Relaxed structures: Im-3m Li(100) on P42/mnm RuO2(100)

6 cells of Li(100) on 5 of RuO2(100), with [02-1] along [012]; the film is strained by +0.1% and −4.1% in the plane and +4.1% along its normal. The learned potential PET-MAD placed the film on the substrate, for up to three pairs of terminations. DFT then relaxed up to 6 Å on each side of the interface, with the rest of the substrate held and the rest of the film rigid, and the same atoms of each slab alone.

The interface (Li42O60Ru30), relaxed in r2SCAN+rVV10:
132
Lattice="-6.2205 4.4686 0 -3.1103 -8.9371 0 0 0 38.4" pbc="T T F"
O -3.111 -7.348 7.509
O -6.221 -2.88 7.509
O -3.111 -2.88 7.509
O -6.221 1.589 7.509
O -3.111 1.589 7.509
Ru -4.666 -6.78 8.437
Ru -7.776 -2.312 8.437
Ru -4.666 -2.312 8.437
Ru -1.556 -2.312 8.437
Ru -4.666 2.157 8.437
O -6.219 -5.805 9.282
O -3.109 -5.805 9.282
O -6.219 -1.336 9.282
O -3.109 -1.336 9.282
O -6.219 3.132 9.282
O -7.775 -3.597 9.809
O -4.665 -3.597 9.809
O -1.555 -3.597 9.809
O -4.665 0.871 9.809
O -1.555 0.871 9.809
Ru -3.11 -8.931 10.678
Ru -6.22 -4.462 10.678
Ru -3.11 -4.462 10.678
Ru -6.22 0.006 10.678
Ru -3.11 0.006 10.678
O -7.775 -5.333 11.546
O -4.665 -5.333 11.546
O -7.775 -0.864 11.546
O -4.665 -0.864 11.546
O -1.555 -0.864 11.546
O -3.11 -7.568 12.057
O -6.22 -3.099 12.057
O -3.11 -3.099 12.057
O -6.22 1.369 12.057
O -3.11 1.369 12.057
Ru -4.665 -6.703 12.921
Ru -7.776 -2.234 12.921
Ru -4.665 -2.234 12.921
Ru -1.555 -2.234 12.921
Ru -4.665 2.234 12.921
O -6.221 -5.834 13.79
O -3.11 -5.833 13.79
O -6.221 -1.365 13.79
O -3.11 -1.365 13.79
O -6.22 3.104 13.79
O -7.776 -3.599 14.286
O -4.665 -3.599 14.286
O -1.555 -3.599 14.286
O -4.665 0.869 14.286
O -1.555 0.869 14.286
Ru -6.23 -4.459 15.149
Ru -3.106 -4.459 15.149
Ru -6.214 -0.002 15.16
Ru -3.111 -0.004 15.16
Ru -0.006 -0.003 15.151
O -7.788 -5.309 16.049
O -4.67 -5.29 16.021
O -7.767 -0.85 16.045
O -4.661 -0.859 16.061
O -1.556 -0.86 16.057
O -3.119 -7.537 16.46
O -6.233 -3.101 16.517
O -3.115 -3.097 16.51
O -6.189 1.365 16.516
O -3.116 1.403 16.476
Ru -4.671 -6.661 17.299
Ru -4.67 -2.253 17.383
Ru -1.537 -2.266 17.361
Ru -7.796 -2.248 17.354
Ru -4.652 2.246 17.385
O -6.232 -5.885 18.42
O -3.116 -5.89 18.39
O -6.261 -1.479 18.434
O -3.075 -1.513 18.457
O -6.205 2.951 18.52
O -1.536 0.911 18.678
O -7.886 -3.603 18.833
O -1.516 -3.647 18.772
O -4.709 -3.574 18.853
O -4.536 0.925 18.888
Li -4.671 -6.423 19.663
Li -1.632 -2.086 19.7
Li -7.866 -2.018 19.676
Li -4.384 -2.003 19.719
Ru -6.112 0.111 19.709
Li -4.642 2.549 19.74
Ru -3.105 -4.34 19.758
Ru -3.267 -8.769 19.851
Ru -6.29 -4.285 19.855
Ru -2.898 0.205 19.886
O -4.686 -5.05 20.942
O -7.717 -0.762 20.933
O -4.503 -0.672 20.942
O -1.605 -0.897 21.066
O -7.852 -5.282 21.23
Li -6.082 -1.599 21.372
Li -6.092 -6.103 21.583
Li -6.323 2.753 21.626
Li -3.143 -5.855 21.664
Li -7.872 -3.561 21.811
Li -3.156 -1.565 21.933
Li -1.512 -3.875 22.084
Li -1.562 0.531 22.139
Li -4.579 0.589 22.22
Li -4.831 -3.962 22.425
Li -7.883 -5.47 23.261
Li -6.741 -1.423 23.768
Li -3.414 -7.138 23.995
Li -5.833 -6.462 25.146
Li -2.722 -4.973 25.146
Li -7.388 -3.483 25.146
Li -4.277 -1.994 25.146
Li -1.167 -0.504 25.146
Li -5.832 0.985 25.146
Li -3.503 -7.204 26.899
Li -5.058 -4.225 26.899
Li -1.947 -2.736 26.899
Li -6.613 -1.246 26.899
Li -3.502 0.243 26.899
Li -5.058 3.222 26.899
Li -5.836 -6.454 28.662
Li -2.726 -4.964 28.662
Li -7.391 -3.474 28.662
Li -4.281 -1.985 28.662
Li -1.171 -0.495 28.662
Li -5.836 0.994 28.662
Li -3.507 -7.196 30.574
Li -5.062 -4.217 30.574
Li -1.952 -2.728 30.574
Li -6.617 -1.238 30.574
Li -3.507 0.251 30.574
Li -5.062 3.23 30.574

The strained slab of Im-3m Li(100) alone (Li42), relaxed in r2SCAN+rVV10:
42
Lattice="-6.2205 4.4686 0 -3.1103 -8.9371 0 0 0 24" pbc="T T F"
Li -3.75 -6.974 6.473
Li -5.305 -3.995 6.473
Li -2.195 -2.505 6.473
Li -6.86 -1.016 6.473
Li -3.75 0.474 6.473
Li -5.305 3.453 6.473
Li -6.081 -6.23 8.414
Li -2.97 -4.741 8.414
Li -7.636 -3.251 8.414
Li -4.526 -1.762 8.414
Li -1.415 -0.272 8.414
Li -6.081 1.217 8.414
Li -3.746 -6.978 10.213
Li -5.302 -3.999 10.213
Li -2.191 -2.51 10.213
Li -6.857 -1.02 10.213
Li -3.746 0.469 10.213
Li -5.302 3.448 10.213
Li -6.078 -6.236 12
Li -2.968 -4.746 12
Li -7.633 -3.257 12
Li -4.523 -1.767 12
Li -1.412 -0.278 12
Li -6.078 1.212 12
Li -3.748 -6.978 13.753
Li -5.303 -3.999 13.753
Li -2.193 -2.509 13.753
Li -6.858 -1.02 13.753
Li -3.748 0.47 13.753
Li -5.303 3.449 13.753
Li -6.081 -6.227 15.516
Li -2.971 -4.738 15.516
Li -7.636 -3.248 15.516
Li -4.526 -1.759 15.516
Li -1.416 -0.269 15.516
Li -6.081 1.221 15.516
Li -3.752 -6.97 17.428
Li -5.308 -3.991 17.428
Li -2.197 -2.501 17.428
Li -6.863 -1.012 17.428
Li -3.752 0.478 17.428
Li -5.308 3.457 17.428
